Relaxed crystal structures

MnNb2Te6 (C2/m), relaxed in r2SCAN:
{"group": "C2/m", "cell": {"a": 14.875, "b": 3.731, "c": 9.493, "beta": 107.93}, "sites": [["Mn", "2a", 0, 0, 0], ["Nb", "4i", 0.3128, 0, 0.6332], ["Te", "4i", 0.0358, 0, 0.2993], ["Te", "4i", 0.3216, 0, 0.3457], ["Te", "4i", 0.3633, 0, 0.9538]]}

NbTe2 (C2/m), relaxed in r2SCAN:
{"group": "C2/m", "cell": {"a": 15.109, "b": 3.693, "c": 9.628, "beta": 111.8}, "sites": [["Nb", "2a", 0, 0, 0], ["Nb", "4i", 0.3617, 0, 0.7107], ["Te", "4i", 0.0067, 0, 0.3034], ["Te", "4i", 0.2935, 0, 0.3834], ["Te", "4i", 0.3539, 0, 0.9839]]}
